Relaxed crystal structures

Ta2Pt3Se8 (Pbam), relaxed in r2SCAN:
{"group": "Pbam", "cell": {"a": 11.066, "b": 15.284, "c": 3.587}, "sites": [["Pt", "2a", 0, 0, 0], ["Pt", "4g", 0.1434, 0.2782, 0], ["Ta", "4h", 0.201, 0.8751, 0.5], ["Se", "4g", 0.0314, 0.8417, 0], ["Se", "4g", 0.2217, -0.0001, 0], ["Se", "4h", 0.0663, 0.3753, 0.5], ["Se", "4h", 0.2356, 0.7086, 0.5]]}

Nb2Pd3Se8 (Pbam), relaxed in r2SCAN:
{"group": "Pbam", "cell": {"a": 11.04, "b": 15.379, "c": 3.592}, "sites": [["Pd", "2a", 0, 0, 0], ["Pd", "4g", 0.1404, 0.2774, 0], ["Nb", "4h", 0.1996, 0.8774, 0.5], ["Se", "4g", 0.0313, 0.8427, 0], ["Se", "4g", 0.2224, 0.001, 0], ["Se", "4h", 0.0679, 0.3754, 0.5], ["Se", "4h", 0.2337, 0.7129, 0.5]]}

Ta2Ni3S8 (Pbam), relaxed in r2SCAN:
{"group": "Pbam", "cell": {"a": 10.356, "b": 14.266, "c": 3.327}, "sites": [["Ni", "2a", 0, 0, 0], ["Ni", "4g", 0.1483, 0.2682, 0], ["Ta", "4h", 0.1889, 0.8743, 0.5], ["S", "4g", 0.015, 0.8455, 0], ["S", "4g", 0.2122, -0.0002, 0], ["S", "4h", 0.0786, 0.3605, 0.5], ["S", "4h", 0.2322, 0.7086, 0.5]]}

Nb2Pd3S8 (Pbam), relaxed in r2SCAN:
{"group": "Pbam", "cell": {"a": 10.629, "b": 14.714, "c": 3.462}, "sites": [["Pd", "2a", 0, 0, 0], ["Pd", "4g", 0.1393, 0.275, 0], ["Nb", "4h", 0.1982, 0.8778, 0.5], ["S", "4g", 0.0327, 0.8434, 0], ["S", "4g", 0.2203, 0.9991, 0], ["S", "4h", 0.0725, 0.3729, 0.5], ["S", "4h", 0.2352, 0.7145, 0.5]]}

Pd3V2S8 (Pbam), relaxed in r2SCAN:
{"group": "Pbam", "cell": {"a": 10.307, "b": 14.413, "c": 3.381}, "sites": [["Pd", "2a", 0, 0, 0], ["Pd", "4g", 0.1312, 0.275, 0], ["V", "4h", 0.2042, 0.8754, 0.5], ["S", "4g", 0.0435, 0.8428, 0], ["S", "4g", 0.2254, 0.9928, 0], ["S", "4h", 0.0707, 0.3779, 0.5], ["S", "4h", 0.2359, 0.716, 0.5]]}

Pt3V2Se8 (Pbam), relaxed in r2SCAN:
{"group": "Pbam", "cell": {"a": 10.778, "b": 14.955, "c": 3.55}, "sites": [["Pt", "2a", 0, 0, 0], ["Pt", "4g", 0.1355, 0.2758, 0], ["V", "4h", 0.2052, 0.8724, 0.5], ["Se", "4g", 0.0405, 0.8406, 0], ["Se", "4g", 0.2259, 0.9939, 0], ["Se", "4h", 0.0658, 0.3776, 0.5], ["Se", "4h", 0.2372, 0.7088, 0.5]]}

Pt3V2S8 (Pbam), relaxed in r2SCAN:
{"group": "Pbam", "cell": {"a": 10.29, "b": 14.279, "c": 3.407}, "sites": [["Pt", "2a", 0, 0, 0], ["Pt", "4g", 0.1334, 0.2739, 0], ["V", "4h", 0.2033, 0.8736, 0.5], ["S", "4g", 0.0412, 0.8414, 0], ["S", "4g", 0.2253, 0.9925, 0], ["S", "4h", 0.069, 0.3756, 0.5], ["S", "4h", 0.2381, 0.7112, 0.5]]}

PtS2 (P-3m1), relaxed in r2SCAN:
{"group": "P-3m1", "cell": {"a": 3.548, "c": 5.617}, "sites": [["Pt", "1a", 0, 0, 0], ["S", "2d", "1/3", "2/3", 0.2196]]}

Nb2Ni3S8 (Pbam), relaxed in r2SCAN:
{"group": "Pbam", "cell": {"a": 10.373, "b": 14.234, "c": 3.332}, "sites": [["Ni", "2a", 0, 0, 0], ["Ni", "4g", 0.1487, 0.2669, 0], ["Nb", "4h", 0.1874, 0.8741, 0.5], ["S", "4g", 0.0135, 0.8451, 0], ["S", "4g", 0.2118, 0.0002, 0], ["S", "4h", 0.0796, 0.3592, 0.5], ["S", "4h", 0.2321, 0.7077, 0.5]]}

Ta2Ni3Se8 (Pbam), relaxed in r2SCAN:
{"group": "Pbam", "cell": {"a": 10.805, "b": 14.97, "c": 3.469}, "sites": [["Ni", "2a", 0, 0, 0], ["Ni", "4g", 0.1498, 0.2719, 0], ["Ta", "4h", 0.1905, 0.8744, 0.5], ["Se", "4g", 0.0148, 0.8446, 0], ["Se", "4g", 0.2147, 0.0014, 0], ["Se", "4h", 0.0744, 0.3638, 0.5], ["Se", "4h", 0.2312, 0.7081, 0.5]]}
